Relaxed structures from a DFT study of interstitial Co at the intrinsic stacking fault on (111) in Si (Fd-3m)

They can include metastable forms and reference structures, such as a clean host or a free molecule. Learned potentials proposed many of the starting structures, and made any amorphous part.

A guest at one site (CoSi192, charge +1, net moment 2 μB), relaxed in r2SCAN:
193
Lattice="11.5496 -6.6682 0 0 13.3363 0 0 0 25.1894" pbc="T T T"
Si 9.616 -3.33 2.323
Si 3.853 -0.003 2.325
Si 7.7 0 2.333
Si 11.548 0 2.333
Si 1.924 3.338 2.325
Si 5.783 3.339 2.323
Si 9.624 3.333 2.333
Si 3.85 6.668 2.333
Si 7.698 6.668 2.333
Si 11.545 6.666 2.325
Si 1.924 9.992 2.324
Si 5.774 10.001 2.333
Si 11.542 -4.442 3.091
Si 5.776 -1.112 3.116
Si 9.624 -1.111 3.118
Si 3.857 2.227 3.09
Si 7.7 2.222 3.118
Si 11.548 2.222 3.118
Si 1.924 5.558 3.116
Si 5.774 5.557 3.118
Si 9.623 5.556 3.116
Si 3.85 8.891 3.118
Si 7.699 8.89 3.118
Si 1.924 12.217 3.091
Si 11.517 -4.428 5.442
Si 3.881 2.24 5.442
Si 1.924 12.188 5.442
Si 5.776 -1.113 5.473
Si 9.623 -1.111 5.476
Si 7.7 2.223 5.476
Si 11.548 2.221 5.476
Si 1.924 5.559 5.473
Si 5.775 5.557 5.476
Si 9.622 5.555 5.473
Si 3.849 8.889 5.476
Si 7.697 8.891 5.476
Si 1.924 1.111 6.098
Si 3.854 -2.223 6.261
Si 7.7 -2.224 6.261
Si 5.777 1.107 6.261
Si 9.624 1.111 6.264
Si 0.001 4.449 6.261
Si 3.847 4.449 6.261
Si 7.699 4.445 6.261
Si 11.544 4.444 6.261
Si 1.924 7.78 6.261
Si 5.774 7.779 6.263
Si 9.621 7.776 6.261
Si 1.924 1.111 8.402
Si 9.635 -5.545 8.618
Si 7.692 -2.22 8.615
Si 11.543 -2.236 8.618
Si 5.766 1.123 8.619
Si 9.624 1.111 8.619
Si 3.855 4.43 8.618
Si 7.706 4.45 8.615
Si 1.925 7.771 8.615
Si 5.774 7.779 8.619
Si 0.014 11.114 8.618
Si 3.834 11.116 8.618
Si 5.768 -3.329 9.411
Si 9.616 -3.33 9.413
Si 0.015 0.007 9.409
Si 3.836 0.009 9.41
Si 7.692 0.001 9.411
Si 1.923 3.317 9.409
Si 5.783 3.339 9.413
Si 9.629 3.339 9.411
Si 0.002 6.661 9.411
Si 3.847 6.66 9.41
Si 7.707 6.671 9.41
Si 1.924 9.992 9.413
Co 1.923 1.11 10.592
Si 5.77 -3.33 11.781
Si 9.617 -3.33 11.782
Si 0.012 0.008 11.782
Si 3.836 0.006 11.782
Si 7.692 0.001 11.781
Si 1.926 3.319 11.782
Si 5.782 3.338 11.782
Si 9.63 3.339 11.781
Si 0.001 6.66 11.781
Si 3.847 6.662 11.781
Si 7.706 6.669 11.781
Si 1.924 9.994 11.782
Si 9.633 -5.548 12.577
Si 7.694 -2.219 12.581
Si 11.546 -2.237 12.577
Si 5.764 1.12 12.577
Si 9.624 1.111 12.576
Si 3.854 4.434 12.577
Si 7.706 4.448 12.581
Si 1.924 7.772 12.581
Si 5.774 7.779 12.576
Si 0.013 11.118 12.577
Si 3.837 11.116 12.577
Si 1.925 1.111 12.791
Si 9.621 -5.552 14.952
Si 7.698 -2.222 14.953
Si 11.543 -2.223 14.952
Si 5.778 1.116 14.953
Si 9.625 1.111 14.95
Si 3.856 4.446 14.952
Si 7.702 4.446 14.953
Si 1.925 7.777 14.953
Si 5.775 7.779 14.95
Si 0.003 11.108 14.952
Si 3.847 11.108 14.952
Si 1.925 1.111 15.11
Si 5.775 -3.336 15.743
Si 9.622 -3.333 15.747
Si 7.701 0 15.743
Si 5.778 3.336 15.747
Si 9.624 3.333 15.743
Si -0.001 6.669 15.743
Si 3.851 6.669 15.743
Si 7.699 6.668 15.743
Si 1.925 9.998 15.747
Si 3.881 -0.019 15.772
Si 1.925 3.37 15.772
Si 11.518 6.65 15.772
Si 9.622 -3.333 18.102
Si 3.856 -0.005 18.123
Si 7.7 0.001 18.099
Si 11.548 -0.001 18.099
Si 1.924 3.341 18.123
Si 5.777 3.335 18.102
Si 9.625 3.333 18.099
Si 3.851 6.667 18.099
Si 7.699 6.669 18.099
Si 11.542 6.664 18.123
Si 1.925 9.999 18.102
Si 5.774 10.001 18.099
Si 11.545 -4.444 18.89
Si 5.782 -1.116 18.892
Si 9.624 -1.111 18.884
Si 3.853 2.224 18.89
Si 7.701 2.222 18.884
Si 1.925 5.566 18.892
Si 5.775 5.558 18.884
Si 9.616 5.552 18.892
Si -0.001 8.889 18.884
Si 3.85 8.889 18.884
Si 7.698 8.89 18.884
Si 1.924 12.22 18.89
Si 7.698 -4.446 21.241
Si 11.548 -4.445 21.245
Si 5.777 -1.113 21.246
Si 9.623 -1.111 21.241
Si 3.851 2.223 21.245
Si 7.7 2.222 21.241
Si 1.924 5.559 21.246
Si 5.775 5.557 21.241
Si 9.622 5.555 21.246
Si -0.001 8.889 21.241
Si 3.85 8.889 21.241
Si 1.924 12.223 21.245
Si 7.701 -2.224 22.025
Si 11.548 -2.221 22.025
Si 1.925 1.111 22.024
Si 5.776 1.111 22.025
Si 9.624 1.111 22.025
Si 3.85 4.447 22.025
Si 7.698 4.444 22.025
Si 11.548 4.443 22.025
Si 1.925 7.781 22.025
Si 5.774 7.779 22.025
Si 9.622 7.779 22.025
Si 3.851 11.112 22.025
Si 7.697 -2.222 24.38
Si 11.548 -2.221 24.38
Si 1.924 1.111 24.381
Si 5.776 1.111 24.38
Si 9.624 1.111 24.382
Si 3.851 4.447 24.38
Si 7.701 4.446 24.38
Si 11.548 4.443 24.381
Si 1.924 7.777 24.38
Si 5.774 7.779 24.382
Si 9.622 7.779 24.381
Si 3.85 11.111 24.38
Si 5.775 -3.335 25.166
Si 9.621 -3.333 25.159
Si 3.851 -0.001 25.159
Si 7.7 0 25.166
Si 1.924 3.335 25.159
Si 5.777 3.335 25.159
Si 9.624 3.333 25.166
Si -0.001 6.668 25.166
Si 3.85 6.668 25.166
Si 7.698 6.668 25.166
Si 11.548 6.667 25.159
Si 1.924 9.999 25.159

A guest at one site (CoSi192, charge +1, net moment 2 μB), relaxed in r2SCAN:
193
Lattice="11.5496 -6.6682 0 0 13.3363 0 0 0 25.1894" pbc="T T T"
Si 5.772 -3.333 2.335
Si 9.622 -3.332 2.336
Si -0.001 0 2.336
Si 3.851 0.001 2.335
Si 7.699 0 2.335
Si 1.925 3.336 2.335
Si 5.775 3.335 2.335
Si 9.623 3.333 2.336
Si -0.001 6.667 2.335
Si 3.849 6.669 2.335
Si 7.696 6.669 2.336
Si 1.925 10.001 2.336
Si 7.696 -4.444 3.114
Si 1.925 -1.112 3.115
Si 5.775 -1.111 3.119
Si 9.623 -1.11 3.12
Si -0.001 2.225 3.115
Si 3.851 2.225 3.114
Si 7.698 2.222 3.12
Si 1.924 5.558 3.119
Si 5.773 5.557 3.12
Si 9.622 5.557 3.115
Si -0.001 8.889 3.114
Si 3.85 8.891 3.119
Si 7.69 -4.44 5.469
Si 11.548 -4.44 5.471
Si 1.928 -1.113 5.471
Si 5.775 -1.111 5.476
Si 9.623 -1.11 5.476
Si 3.857 2.228 5.468
Si 7.698 2.222 5.476
Si 11.548 2.214 5.469
Si 1.925 5.558 5.476
Si 5.772 5.558 5.476
Si 9.62 5.555 5.471
Si 3.849 8.89 5.476
Si 9.617 -5.552 6.237
Si 1.931 1.116 6.237
Si -0.001 11.106 6.237
Si 3.851 -2.223 6.258
Si 7.699 -2.221 6.261
Si 5.774 1.111 6.261
Si 9.622 1.112 6.261
Si -0.001 4.449 6.258
Si 3.848 4.447 6.261
Si 7.697 4.445 6.258
Si 1.925 7.78 6.261
Si 5.773 7.779 6.261
Si 9.592 -5.538 8.588
Si 3.852 -2.224 8.613
Si 7.698 -2.221 8.617
Si 11.548 -2.219 8.613
Si 1.955 1.13 8.588
Si 5.775 1.111 8.617
Si 9.623 1.111 8.618
Si 3.849 4.447 8.617
Si 7.695 4.444 8.613
Si 11.548 4.409 8.588
Si 1.925 7.779 8.617
Si 5.772 7.78 8.617
Si -0.001 0.001 9.25
Si 5.776 -3.335 9.407
Si 9.626 -3.328 9.408
Si 3.852 -0.004 9.408
Si 7.699 0 9.41
Si 1.921 3.34 9.408
Si 5.772 3.333 9.407
Si 9.618 3.334 9.408
Si -0.001 6.671 9.407
Si 3.849 6.669 9.41
Si 7.695 6.664 9.408
Si 1.93 10.002 9.408
Si 11.548 -6.668 11.57
Si 5.78 -3.336 11.78
Si 9.637 -3.337 11.783
Si 3.838 -0.008 11.783
Si 7.698 0 11.784
Si 11.548 0.007 11.78
Si 1.912 3.332 11.784
Si 5.768 3.331 11.779
Si 9.62 3.348 11.783
Si 3.848 6.669 11.784
Si 7.707 6.66 11.783
Si 1.928 10.015 11.783
Si 3.856 -2.226 12.579
Si 7.704 -2.228 12.579
Si 1.91 1.105 12.579
Si 5.766 1.11 12.579
Si 9.626 1.119 12.579
Si 3.844 4.441 12.579
Si 7.691 4.442 12.579
Si -0.001 4.454 12.579
Si 1.921 7.787 12.58
Si 5.78 7.779 12.58
Si 9.635 7.772 12.578
Si 0 11.129 12.579
Co 0 0.001 13.768
Si 3.858 -2.227 14.948
Si 7.704 -2.228 14.95
Si 5.767 1.11 14.95
Si 9.626 1.119 14.95
Si 3.843 4.441 14.95
Si 7.69 4.441 14.948
Si -0.001 4.456 14.948
Si 1.922 7.789 14.95
Si 5.782 7.778 14.95
Si 9.639 -5.564 14.951
Si 1.91 1.103 14.952
Si 11.548 4.462 14.951
Si 5.781 -3.338 15.745
Si 9.639 -3.335 15.742
Si 3.841 -0.011 15.742
Si 7.699 0 15.741
Si 1.909 3.332 15.742
Si 5.767 3.331 15.745
Si 9.618 3.348 15.742
Si 0 6.677 15.745
Si 3.849 6.669 15.741
Si 7.709 6.657 15.742
Si 1.93 10.018 15.742
Si 0 0.001 15.959
Si 5.773 -3.333 18.099
Si 9.619 -3.333 18.099
Si 3.851 0.004 18.099
Si 7.699 0.001 18.097
Si 1.928 3.335 18.099
Si 5.774 3.335 18.099
Si 9.625 3.331 18.099
Si -0.001 6.668 18.099
Si 3.849 6.669 18.097
Si 7.696 6.672 18.099
Si 1.922 9.999 18.099
Si 11.548 -6.668 18.262
Si 7.697 -4.444 18.888
Si 1.956 -1.129 18.918
Si 5.775 -1.111 18.884
Si 9.623 -1.109 18.884
Si 3.851 2.224 18.887
Si 7.698 2.222 18.884
Si -0.001 2.26 18.918
Si 9.592 5.539 18.919
Si 1.924 5.559 18.884
Si 5.772 5.557 18.884
Si -0.001 8.889 18.887
Si 3.85 8.891 18.884
Si 7.697 -4.444 21.244
Si 5.774 -1.11 21.242
Si 9.623 -1.111 21.242
Si 3.85 2.224 21.244
Si 7.699 2.222 21.242
Si 11.548 2.222 21.244
Si 1.925 5.557 21.242
Si 5.773 5.558 21.242
Si 3.848 8.891 21.242
Si 11.548 -4.437 21.27
Si 1.931 -1.115 21.27
Si 9.616 5.553 21.27
Si 9.62 -5.554 22.036
Si 3.857 -2.227 22.037
Si 7.699 -2.221 22.027
Si 1.928 1.114 22.035
Si 5.775 1.112 22.027
Si 9.623 1.112 22.027
Si 3.849 4.447 22.027
Si 7.69 4.441 22.037
Si -0.001 4.456 22.037
Si 1.925 7.78 22.027
Si 5.773 7.78 22.027
Si -0.001 11.11 22.035
Si 9.622 -5.556 24.391
Si 3.851 -2.224 24.391
Si 7.698 -2.222 24.384
Si 11.548 -2.219 24.391
Si 1.925 1.113 24.391
Si 5.774 1.112 24.384
Si 9.623 1.111 24.384
Si 3.849 4.447 24.384
Si 7.696 4.444 24.391
Si 1.924 7.779 24.384
Si 5.773 7.78 24.384
Si -0.001 11.112 24.391
Si 5.776 -3.335 25.169
Si 9.623 -3.331 25.169
Si -0.001 0.001 25.169
Si 3.851 0 25.169
Si 7.699 0.001 25.168
Si 1.925 3.337 25.169
Si 5.772 3.334 25.169
Si 9.622 3.333 25.169
Si -0.001 6.671 25.169
Si 3.849 6.669 25.168
Si 7.697 6.668 25.169
Si 1.925 10.001 25.169

A guest at one site (CoSi192, charge +1, net moment 2 μB), relaxed in r2SCAN:
193
Lattice="11.5496 -6.6682 0 0 13.3363 0 0 0 25.1894" pbc="T T T"
Si 5.774 -3.333 2.34
Si 9.624 -3.334 2.341
Si -0.001 0.001 2.339
Si 3.849 0 2.34
Si 7.698 0.001 2.339
Si 1.925 3.334 2.34
Si 5.773 3.335 2.34
Si 9.623 3.334 2.34
Si 0 6.668 2.341
Si 3.849 6.669 2.339
Si 7.698 6.669 2.34
Si 1.924 10.003 2.34
Si 7.699 -4.445 3.121
Si 1.924 -1.111 3.122
Si 5.774 -1.11 3.122
Si 9.624 -1.11 3.121
Si 0 2.223 3.122
Si 3.849 2.223 3.122
Si 7.698 2.224 3.122
Si 1.925 5.557 3.122
Si 5.774 5.558 3.122
Si 9.624 5.558 3.121
Si -0.001 8.892 3.121
Si 3.849 8.892 3.122
Si 7.699 -4.443 5.476
Si 1.924 -1.11 5.478
Si 5.773 -1.11 5.478
Si 9.623 -1.109 5.477
Si -0.001 2.225 5.478
Si 3.849 2.224 5.478
Si 7.698 2.225 5.479
Si 11.548 2.225 5.476
Si 1.924 5.559 5.478
Si 5.774 5.559 5.477
Si 9.623 5.559 5.477
Si 3.849 8.894 5.478
Si 9.623 -5.554 6.257
Si 3.849 -2.22 6.262
Si 7.699 -2.221 6.258
Si 11.548 -2.22 6.26
Si 1.924 1.113 6.26
Si 5.773 1.113 6.26
Si 9.624 1.114 6.258
Si 3.849 4.448 6.258
Si 7.698 4.448 6.26
Si 11.548 4.447 6.258
Si 1.923 7.782 6.257
Si 5.774 7.783 6.257
Si 9.622 -5.553 8.611
Si 3.848 -2.219 8.618
Si 7.698 -2.222 8.612
Si 11.546 -2.217 8.615
Si 1.922 1.113 8.614
Si 5.774 1.114 8.616
Si 9.624 1.115 8.611
Si 11.547 4.446 8.612
Si 3.848 4.45 8.612
Si 7.699 4.45 8.616
Si 1.922 7.785 8.611
Si 5.774 7.785 8.611
Si 5.774 -3.331 9.403
Si 9.622 -3.332 9.401
Si 3.848 0.005 9.406
Si 7.702 0.001 9.395
Si 1.923 3.338 9.395
Si 5.773 3.338 9.399
Si 9.623 3.336 9.402
Si -0.001 6.674 9.4
Si 3.848 6.675 9.393
Si 7.698 6.674 9.401
Si 11.545 6.669 9.395
Si 1.922 10.005 9.402
Si 5.778 -3.329 11.776
Si 9.619 -3.333 11.774
Si 3.848 0.005 11.781
Si 7.711 -0.002 11.767
Si 11.548 0.011 11.773
Si 1.921 3.342 11.767
Si 5.774 3.341 11.772
Si 9.626 3.336 11.775
Si 3.848 6.692 11.763
Si 7.697 6.679 11.774
Si 11.535 6.666 11.766
Si 1.918 10.006 11.776
Si 11.544 -2.214 12.549
Si 1.907 1.117 12.55
Si 3.845 4.468 12.542
Si 9.623 -5.553 12.575
Si 3.847 -2.22 12.557
Si 7.699 -2.218 12.575
Si 5.787 1.115 12.552
Si 9.623 1.117 12.575
Si 11.547 4.45 12.574
Si 7.7 4.454 12.552
Si 1.923 7.786 12.573
Si 5.773 7.787 12.573
Si 9.64 -5.556 14.948
Si 7.701 -2.246 14.948
Si 11.514 -2.179 14.912
Si 1.829 1.117 14.916
Si 5.878 1.093 14.917
Si 9.616 1.116 14.949
Si 11.544 4.423 14.948
Si 3.832 4.483 14.907
Si 7.718 4.487 14.917
Si 1.933 7.777 14.946
Si 5.772 7.783 14.946
Si 3.843 11.109 14.922
Co 3.849 2.222 15.352
Si 9.633 -3.34 15.746
Si 11.548 0.022 15.747
Si 9.608 3.333 15.747
Si 7.704 6.691 15.747
Si 1.926 9.998 15.749
Si 5.766 10.004 15.748
Si 3.868 -0.044 15.782
Si 7.733 -0.044 15.78
Si 5.874 3.329 15.776
Si 1.817 3.354 15.776
Si 11.532 6.627 15.776
Si 3.856 6.669 15.77
Si 9.624 -3.335 18.103
Si 3.853 -0.017 18.134
Si 7.7 -0.005 18.129
Si 11.547 0 18.103
Si 1.907 3.336 18.129
Si 5.793 3.333 18.128
Si 9.624 3.334 18.103
Si 3.851 6.66 18.121
Si 7.704 6.669 18.103
Si 1.926 9.995 18.104
Si 5.773 9.996 18.104
Si 0.002 13.332 18.126
Si 11.538 -4.45 18.907
Si 7.7 -4.447 18.889
Si 5.782 -1.126 18.907
Si 9.63 -1.117 18.898
Si 3.85 2.22 18.885
Si 7.713 2.218 18.908
Si 1.92 5.561 18.9
Si 5.782 5.56 18.899
Si 9.622 5.553 18.897
Si -0.001 8.889 18.889
Si 3.85 8.888 18.894
Si 1.921 12.211 18.904
Si 7.699 -4.446 21.247
Si 3.849 2.223 21.248
Si -0.001 8.89 21.248
Si 11.545 -4.449 21.26
Si 5.776 -1.117 21.261
Si 9.627 -1.114 21.254
Si 7.704 2.219 21.261
Si 1.922 5.557 21.255
Si 5.778 5.556 21.255
Si 9.623 5.555 21.253
Si 3.85 8.888 21.251
Si 1.925 12.22 21.258
Si 7.703 -2.226 22.037
Si 1.925 1.109 22.033
Si 5.774 1.11 22.034
Si 9.629 1.108 22.038
Si 0 4.443 22.039
Si 3.85 4.446 22.032
Si 7.701 4.443 22.039
Si 11.548 4.443 22.036
Si 1.923 7.78 22.035
Si 5.776 7.779 22.034
Si 9.62 7.777 22.037
Si 3.85 11.109 22.039
Si 7.7 -2.224 24.393
Si 1.925 1.111 24.39
Si 5.773 1.111 24.39
Si 9.626 1.11 24.393
Si 0 4.444 24.394
Si 3.849 4.445 24.389
Si 7.699 4.445 24.394
Si 11.548 4.444 24.392
Si 1.924 7.78 24.391
Si 5.775 7.779 24.391
Si 9.622 7.778 24.393
Si 3.849 11.112 24.394
Si 5.775 -3.335 25.174
Si 9.625 -3.335 25.175
Si 0 0 25.172
Si 3.849 -0.001 25.173
Si 7.699 0 25.172
Si 1.926 3.333 25.173
Si 5.774 3.334 25.173
Si 9.624 3.333 25.175
Si 0.001 6.667 25.175
Si 3.849 6.668 25.172
Si 7.698 6.667 25.175
Si 1.924 10.002 25.174

A guest at one site (CoSi192, charge +1, net moment 2 μB), relaxed in r2SCAN:
193
Lattice="11.5496 -6.6682 0 0 13.3363 0 0 0 25.1894" pbc="T T T"
Co 1.925 1.112 1.546
Si 9.621 -3.333 2.323
Si 7.71 0.002 2.33
Si 11.541 0.008 2.33
Si 5.776 3.336 2.323
Si 9.62 3.324 2.33
Si 3.856 6.677 2.33
Si 7.688 6.671 2.33
Si 1.924 9.999 2.323
Si 5.777 9.992 2.331
Si 3.895 -0.027 2.353
Si 1.924 3.387 2.353
Si 11.504 6.642 2.353
Si 7.703 -4.448 3.127
Si 11.542 -4.441 3.129
Si 5.813 -1.134 3.142
Si 9.629 -1.114 3.127
Si 3.855 2.227 3.129
Si 7.694 2.22 3.127
Si 11.548 2.228 3.127
Si 9.585 5.535 3.141
Si 1.924 5.602 3.141
Si 5.769 5.554 3.127
Si 3.849 8.897 3.127
Si 1.924 12.217 3.129
Si 7.699 -4.445 5.483
Si 1.924 -1.102 5.49
Si 5.775 -1.112 5.496
Si 9.623 -1.111 5.483
Si 0.007 2.218 5.489
Si 3.841 2.218 5.489
Si 7.699 2.223 5.483
Si 1.924 5.558 5.496
Si 5.774 5.557 5.483
Si 9.622 5.556 5.496
Si -0.001 8.891 5.483
Si 3.849 8.891 5.483
Si 9.624 -5.555 6.268
Si 7.703 -2.225 6.272
Si 11.547 -2.224 6.268
Si 1.924 1.112 6.281
Si 5.774 1.113 6.268
Si 9.624 1.112 6.268
Si 3.851 4.445 6.268
Si 7.695 4.444 6.272
Si 1.924 7.784 6.272
Si 5.774 7.78 6.268
Si 0.001 11.113 6.268
Si 3.847 11.113 6.268
Si 9.625 -5.556 8.624
Si 3.847 -2.222 8.624
Si 7.699 -2.223 8.627
Si 11.548 -2.224 8.624
Si 1.924 1.111 8.634
Si 5.772 1.113 8.624
Si 9.623 1.111 8.623
Si 3.849 4.444 8.625
Si 7.698 4.445 8.626
Si 1.924 7.78 8.626
Si 5.773 7.779 8.623
Si 0 11.114 8.625
Si 5.773 -3.334 9.411
Si 9.624 -3.334 9.414
Si 3.85 -0.001 9.414
Si 7.698 0.001 9.411
Si 11.548 0 9.411
Si 1.924 3.336 9.415
Si 5.774 3.334 9.414
Si 9.624 3.334 9.411
Si 3.849 6.668 9.411
Si 7.699 6.669 9.411
Si 11.547 6.667 9.414
Si 1.924 10.003 9.414
Si 11.548 -6.668 11.788
Si 5.773 -3.334 11.785
Si 9.624 -3.334 11.787
Si 3.849 0 11.788
Si 7.699 0.001 11.785
Si 11.548 0 11.785
Si 1.924 3.335 11.788
Si 5.774 3.334 11.787
Si 9.624 3.334 11.785
Si 3.849 6.668 11.785
Si 7.699 6.669 11.785
Si 1.924 10.002 11.787
Si 9.623 -5.557 12.577
Si 3.849 -2.223 12.577
Si 7.698 -2.222 12.576
Si 11.548 -2.222 12.577
Si 1.924 1.111 12.577
Si 5.774 1.111 12.577
Si 9.623 1.111 12.576
Si 3.849 4.446 12.577
Si 7.699 4.446 12.576
Si 11.548 4.445 12.577
Si 1.924 7.779 12.576
Si 5.774 7.78 12.576
Si 7.698 -2.222 14.95
Si 7.699 4.446 14.95
Si 1.924 7.779 14.95
Si 9.623 -5.557 14.951
Si 3.849 -2.223 14.951
Si 11.548 -2.222 14.951
Si 1.924 1.112 14.95
Si 5.774 1.111 14.951
Si 9.624 1.111 14.95
Si 3.849 4.446 14.951
Si 11.548 4.445 14.951
Si 5.774 7.78 14.95
Si 5.774 -3.334 15.738
Si 9.623 -3.333 15.737
Si -0.001 0 15.737
Si 3.849 0 15.737
Si 7.699 0 15.738
Si 1.924 3.335 15.737
Si 5.775 3.335 15.737
Si 9.623 3.334 15.738
Si -0.001 6.669 15.739
Si 3.849 6.669 15.738
Si 7.698 6.668 15.739
Si 1.924 10.002 15.737
Si 5.774 -3.334 18.094
Si 9.622 -3.333 18.092
Si 3.85 -0.001 18.092
Si 7.699 0 18.094
Si 11.548 0.001 18.095
Si 1.924 3.335 18.092
Si 5.775 3.335 18.092
Si 9.623 3.334 18.094
Si 3.849 6.669 18.094
Si 7.698 6.668 18.094
Si 11.547 6.668 18.092
Si 1.924 10 18.092
Si 7.699 -4.446 18.878
Si 11.548 -4.445 18.871
Si 1.924 -1.112 18.871
Si 5.774 -1.111 18.876
Si 9.625 -1.111 18.878
Si 3.85 2.223 18.871
Si 7.698 2.222 18.878
Si 11.548 2.224 18.878
Si 1.924 5.557 18.877
Si 5.773 5.557 18.878
Si 9.623 5.557 18.877
Si 3.849 8.892 18.878
Si 7.698 -4.445 21.236
Si 11.538 -4.439 21.228
Si 5.774 -1.112 21.234
Si 9.623 -1.111 21.236
Si 3.859 2.229 21.228
Si 7.699 2.223 21.236
Si 11.548 2.223 21.236
Si 1.924 5.558 21.234
Si 5.774 5.557 21.236
Si 9.623 5.557 21.234
Si 3.849 8.891 21.235
Si 1.924 12.213 21.228
Si 3.851 -2.222 22.021
Si 7.699 -2.222 22.018
Si 1.924 1.112 21.971
Si 5.774 1.109 22.021
Si 9.624 1.112 22.02
Si 0 4.447 22.021
Si 3.847 4.447 22.021
Si 7.699 4.446 22.018
Si 11.546 4.446 22.021
Si 1.924 7.78 22.018
Si 5.774 7.78 22.02
Si 9.623 7.777 22.021
Si 1.924 1.111 24.323
Si 9.62 -5.545 24.379
Si 7.691 -2.218 24.373
Si 11.536 -2.226 24.379
Si 5.777 1.124 24.379
Si 9.623 1.111 24.375
Si 3.861 4.442 24.379
Si 7.707 4.45 24.373
Si 1.924 7.77 24.373
Si 5.774 7.779 24.375
Si 0.008 11.105 24.379
Si 3.84 11.104 24.379
Si 5.772 -3.333 25.165
Si 9.613 -3.328 25.162
Si 3.857 -0.005 25.161
Si 7.697 0.001 25.165
Si 11.548 -0.002 25.165
Si 1.924 3.343 25.161
Si 5.784 3.34 25.162
Si 9.626 3.335 25.165
Si 3.849 6.666 25.165
Si 7.7 6.67 25.165
Si 11.541 6.664 25.161
Si 1.924 9.99 25.162
